Relaxed surfaces of GeSi11C12 (P-4m2)

Miller indices refer to the conventional cell with roughly a = 3.1 Å, c = 26.2 Å. A slab's termination, or an adsorbate's site, needn't be the most stable one. Unless it was free, the lattice is the bulk crystal's, which may come from another functional.

A (001) slab (24 C, 2 Ge and 22 Si atoms), relaxed in r2SCAN with the first 32 atoms held:
48
Lattice="3.0932 0 0 0 6.1863 0 0 0 38.9483" pbc="T T F"
Si 0 0 11.379
Si 0 3.093 11.379
C 1.547 0 12.466
C 1.547 3.093 12.466
Si 1.547 1.547 13.552
Si 1.547 4.64 13.552
C 0 1.547 14.638
C 0 4.64 14.638
Si 0 0 15.724
Si 0 3.093 15.724
C 1.547 0 16.81
C 1.547 3.093 16.81
Si 1.547 1.547 17.896
Si 1.547 4.64 17.896
C 0 1.547 18.982
C 0 4.64 18.982
Si 0 0 20.068
Si 0 3.093 20.068
C 1.547 0 21.154
C 1.547 3.093 21.154
Si 1.547 1.547 22.24
Si 1.547 4.64 22.24
C 0 1.547 23.327
C 0 4.64 23.327
Si 0 0 24.413
Si 0 3.093 24.413
C 1.547 0 25.499
C 1.547 3.093 25.499
Si 1.547 1.547 26.585
Si 1.547 4.64 26.585
C 0 1.547 27.671
C 0 4.64 27.671
Ge 0 0.184 6.927
Ge 0 3.283 6.927
C 1.547 3.095 8.15
C 1.547 0.002 8.151
Si 1.547 1.557 9.211
Si 1.547 4.65 9.212
C 0 1.546 10.299
C 0 4.639 10.299
Si 0 0 28.676
Si 0 3.093 28.842
C 1.547 0 29.67
C 1.547 3.093 30.053
Si 1.547 1.377 30.973
Si 1.547 4.809 30.973
C 0 0.691 31.776
C 0 5.495 31.776

A (100) slab (48 C, 4 Ge and 44 Si atoms), relaxed in r2SCAN with the first 48 atoms held:
96
Lattice="3.0932 0 0 0 26.2366 0 0 0 24.726" pbc="T T F"
Ge 0 0 10.043
C 1.547 1.188 10.043
Si 0 4.429 10.043
C 1.547 5.516 10.043
Si 0 8.774 10.043
C 1.547 9.86 10.043
Si 0 13.118 10.043
C 1.547 14.204 10.043
Si 0 17.463 10.043
C 1.547 18.549 10.043
Si 0 21.807 10.043
C 1.547 22.893 10.043
Si 1.547 2.258 11.59
C 0 3.343 11.59
Si 1.547 6.602 11.59
C 0 7.688 11.59
Si 1.547 10.946 11.59
C 0 12.032 11.59
Si 1.547 15.29 11.59
C 0 16.377 11.59
Si 1.547 19.635 11.59
C 0 20.721 11.59
Si 1.547 23.978 11.59
C 0 25.048 11.59
Ge 0 0 13.136
C 1.547 1.188 13.136
Si 0 4.429 13.136
C 1.547 5.516 13.136
Si 0 8.774 13.136
C 1.547 9.86 13.136
Si 0 13.118 13.136
C 1.547 14.204 13.136
Si 0 17.463 13.136
C 1.547 18.549 13.136
Si 0 21.807 13.136
C 1.547 22.893 13.136
Si 1.547 2.258 14.683
C 0 3.343 14.683
Si 1.547 6.602 14.683
C 0 7.688 14.683
Si 1.547 10.946 14.683
C 0 12.032 14.683
Si 1.547 15.29 14.683
C 0 16.377 14.683
Si 1.547 19.635 14.683
C 0 20.721 14.683
Si 1.547 23.978 14.683
C 0 25.048 14.683
C 1.547 1.191 6.932
C 1.547 5.469 6.972
C 1.547 9.815 6.973
C 1.547 14.159 6.973
C 1.547 18.504 6.972
C 1.547 22.82 6.958
Ge 0 0.203 7.117
Si 0 4.628 7.199
Si 0 8.974 7.198
Si 0 13.319 7.198
Si 0 17.664 7.198
Si 0 21.986 7.19
Si 1.547 2.249 8.441
Si 1.547 6.588 8.446
Si 1.547 10.934 8.447
Si 1.547 15.278 8.447
Si 1.547 23.957 8.417
C 0 25.011 8.424
C 0 3.306 8.485
C 0 7.649 8.481
C 0 11.994 8.48
C 0 16.339 8.48
Si 1.547 19.619 8.451
C 0 20.677 8.486
C 1.547 5.479 16.245
C 1.547 9.822 16.246
C 1.547 14.166 16.246
C 1.547 18.512 16.246
C 1.547 22.865 16.249
C 1.547 1.143 16.266
Si 0 4.421 16.277
Si 0 8.762 16.278
Si 0 13.106 16.279
Si 0 17.452 16.279
Si 0 21.802 16.279
Ge 0 26.213 16.322
Si 1.547 2.47 17.538
Si 1.547 6.804 17.529
Si 1.547 11.148 17.528
Si 1.547 15.492 17.528
Si 1.547 19.84 17.527
Si 1.547 24.164 17.574
C 0 3.308 17.757
C 0 7.643 17.754
C 0 11.987 17.753
C 0 16.332 17.753
C 0 20.68 17.753
C 0 24.989 17.849

A (1 1 12) slab (84 C, 7 Ge and 77 Si atoms), relaxed in r2SCAN:
168
Lattice="4.3744 0 0 0 37.111 0 0 0 23.3122" pbc="T T F"
C 3.381 16.945 6.827
C 3.268 20.2 6.949
C 3.372 13.839 6.99
C 3.335 23.254 7.02
C 3.339 26.327 7.033
C 3.341 29.404 7.045
C 3.343 1.527 7.08
C 3.345 4.603 7.09
C 3.349 7.678 7.092
C 3.357 10.753 7.063
Ge 4.212 18.595 7.092
C 3.342 32.482 7.056
C 3.342 35.56 7.068
Si 4.21 15.399 7.152
Si 4.172 21.708 7.231
Si 4.191 3.064 7.315
Si 4.195 6.139 7.323
Si 4.201 9.215 7.31
Si 4.208 12.296 7.258
Si 4.185 24.788 7.258
Si 4.188 27.864 7.268
Si 4.188 30.942 7.28
Si 4.189 34.02 7.291
Si 4.189 37.098 7.303
Si 2.238 13.846 8.45
C 1.177 15.389 8.42
Ge 2.232 17.023 8.422
Si 2.215 1.522 8.546
Si 2.229 10.759 8.528
C 1.166 12.305 8.537
C 1.141 18.632 8.524
Si 2.21 20.16 8.471
C 1.133 21.695 8.515
Si 2.207 23.237 8.484
C 1.143 24.779 8.534
Si 2.213 26.318 8.5
C 1.145 27.858 8.545
Si 2.214 29.397 8.511
Si 2.214 32.476 8.522
Si 2.214 35.554 8.534
C 1.148 3.062 8.592
Si 2.218 4.601 8.557
C 1.151 6.14 8.6
Si 2.222 7.679 8.558
C 1.157 9.22 8.589
C 1.145 30.936 8.557
C 1.146 34.015 8.568
C 1.146 37.094 8.58
C 3.316 13.84 10.031
C 3.295 1.518 10.137
C 3.297 4.598 10.148
C 3.309 10.763 10.124
Si 0.033 12.304 10.105
Ge 0.038 15.46 10.073
C 3.309 17.075 10.096
Si 0.025 18.607 10.086
C 3.299 20.145 10.063
Si 0.014 21.688 10.087
C 3.291 23.227 10.076
Si 0.012 24.769 10.1
C 3.293 26.31 10.09
Si 0.014 27.85 10.112
C 3.294 29.39 10.101
Si 0.014 30.93 10.124
C 3.294 32.47 10.113
Si 0.014 34.009 10.135
C 3.294 35.549 10.124
Si 0.014 37.089 10.147
Si 0.015 3.058 10.159
Si 0.019 6.138 10.168
C 3.302 7.68 10.152
Si 0.026 9.22 10.159
C 1.141 12.292 11.627
Si 2.232 17.058 11.64
C 1.132 18.597 11.622
Si 2.224 20.14 11.614
C 1.126 21.68 11.615
Si 2.218 23.222 11.621
C 1.123 24.762 11.626
Si 2.217 26.303 11.633
C 1.123 27.844 11.639
Si 2.217 29.384 11.645
Si 2.217 1.513 11.679
C 1.123 3.054 11.686
Si 2.218 4.594 11.691
C 1.126 6.136 11.697
Si 2.224 7.676 11.698
C 1.132 9.219 11.691
Si 2.232 10.758 11.672
Ge 2.24 13.908 11.656
C 1.141 15.524 11.685
C 1.123 30.924 11.65
Si 2.217 32.464 11.656
C 1.123 34.003 11.662
Si 2.217 35.543 11.668
C 1.123 37.083 11.673
Si 0.019 21.678 13.144
C 3.293 1.506 13.222
Si 0.012 3.047 13.212
C 3.291 4.589 13.236
Si 0.014 6.128 13.225
C 3.299 7.671 13.249
Si 0.025 9.209 13.226
C 3.309 10.741 13.217
Ge 0.038 12.356 13.239
Si 0.033 15.512 13.208
C 3.309 17.053 13.188
Si 0.026 18.597 13.154
C 3.302 20.136 13.161
C 3.297 23.218 13.164
Si 0.015 24.758 13.153
C 3.295 26.298 13.176
Si 0.014 27.838 13.165
C 3.294 29.378 13.188
Si 0.014 30.918 13.177
C 3.294 32.458 13.199
Si 0.014 33.997 13.188
C 3.294 35.537 13.211
Si 0.014 37.077 13.2
C 3.316 13.976 13.281
C 1.157 18.596 14.723
C 1.151 21.676 14.712
C 1.148 24.754 14.72
C 1.146 27.833 14.732
C 1.146 30.912 14.744
Si 2.213 1.498 14.812
C 1.143 3.037 14.778
Si 2.207 4.579 14.828
C 1.133 6.121 14.797
Si 2.21 7.656 14.841
C 1.141 9.184 14.788
C 1.166 15.511 14.775
Si 2.229 17.057 14.784
Si 2.222 20.137 14.754
Si 2.218 23.216 14.756
Si 2.215 26.294 14.766
Si 2.214 29.373 14.778
Si 2.214 32.451 14.79
C 1.145 33.991 14.756
Si 2.214 35.53 14.801
C 1.145 37.069 14.767
Ge 2.232 10.793 14.89
C 1.177 12.427 14.893
Si 2.238 13.971 14.862
Si 4.201 18.601 16.002
Si 4.195 21.677 15.99
Si 4.191 24.753 15.998
Si 4.189 27.83 16.009
Si 4.189 30.907 16.021
Si 4.188 33.985 16.033
Si 4.188 37.063 16.044
Si 4.185 3.028 16.054
Si 4.172 6.108 16.081
Si 4.208 15.52 16.054
Ge 4.212 9.222 16.22
Si 4.21 12.418 16.16
C 3.357 17.063 16.249
C 3.349 20.139 16.22
C 3.345 23.213 16.222
C 3.343 26.29 16.233
C 3.342 29.367 16.245
C 3.339 1.489 16.279
C 3.335 4.562 16.292
C 3.372 13.977 16.322
C 3.342 32.445 16.256
C 3.341 35.523 16.268
C 3.268 7.616 16.363
C 3.381 10.871 16.485

A (101) slab (48 C, 4 Ge and 44 Si atoms), relaxed in r2SCAN with the first 36 atoms held:
96
Lattice="3.0932 0 0 0 26.4183 0 0 0 26.0484" pbc="T T F"
Si 1.547 6.013 10.795
C 0 7.092 10.922
Si 0 21.295 11.039
C 1.547 22.374 11.166
Si 1.547 10.328 11.303
C 0 11.406 11.431
Ge 0 25.694 11.558
C 1.547 0.456 11.697
Si 1.547 14.642 11.812
C 0 15.721 11.939
Si 0 3.675 12.076
C 1.547 4.753 12.204
Si 1.547 18.956 12.321
C 0 20.035 12.448
Si 0 7.989 12.585
C 1.547 9.068 12.712
Si 1.547 23.27 12.829
C 0 24.333 12.955
Si 0 12.304 13.094
C 1.547 13.382 13.221
Si 1.547 1.337 13.358
C 0 2.415 13.485
Si 0 16.618 13.602
C 1.547 17.697 13.73
Si 1.547 5.651 13.867
C 0 6.73 13.994
Si 0 20.933 14.111
C 1.547 22.012 14.238
Si 1.547 9.965 14.375
C 0 11.044 14.503
Ge 0 25.332 14.63
C 1.547 0.094 14.769
Si 1.547 14.28 14.884
C 0 15.358 15.011
Si 0 3.313 15.148
C 1.547 4.391 15.275
C 1.547 14.052 7.095
Si 0 13.221 7.198
C 0 3.11 7.347
Si 1.547 2.263 7.484
C 1.547 18.383 7.596
Si 0 17.531 7.735
C 0 7.454 7.853
Si 1.547 6.581 7.99
C 1.547 22.705 8.104
C 0 11.676 8.248
Si 0 21.842 8.234
Si 1.547 10.712 8.39
Ge 0 26.024 8.426
C 1.547 0.755 8.543
Si 1.547 15.015 8.685
C 0 16.056 8.85
Si 0 4.048 8.945
C 1.547 5.104 9.1
Si 1.547 19.32 9.195
C 0 20.373 9.35
Si 0 8.327 9.484
C 1.547 9.405 9.654
Si 1.547 23.636 9.714
C 0 24.693 9.854
Si 0 12.676 10.06
C 1.547 13.745 10.129
Si 1.547 1.698 10.295
C 0 2.784 10.393
Si 0 16.993 10.548
C 1.547 18.069 10.654
Si 1.547 18.606 15.38
C 0 19.68 15.512
Si 0 7.657 15.655
C 1.547 8.715 15.774
Si 1.547 22.937 15.914
C 0 23.981 16.052
Si 0 11.906 16.199
C 1.547 12.978 16.289
Si 1.547 0.937 16.472
C 0 2.005 16.555
Si 0 16.246 16.721
C 1.547 17.304 16.799
Si 1.547 5.286 16.985
C 0 6.337 17.065
Si 0 20.563 17.229
C 1.547 21.612 17.317
C 0 10.633 17.483
Si 1.547 9.684 17.59
Si 1.547 14.143 17.715
C 1.547 26.122 17.797
Ge 0 25.077 17.928
Si 0 3.173 17.98
C 0 14.955 18.039
Si 1.547 18.466 18.234
C 1.547 3.983 18.297
Si 0 7.507 18.492
C 0 19.269 18.554
C 1.547 8.292 18.811
Si 1.547 22.753 18.769
C 0 23.529 19.121
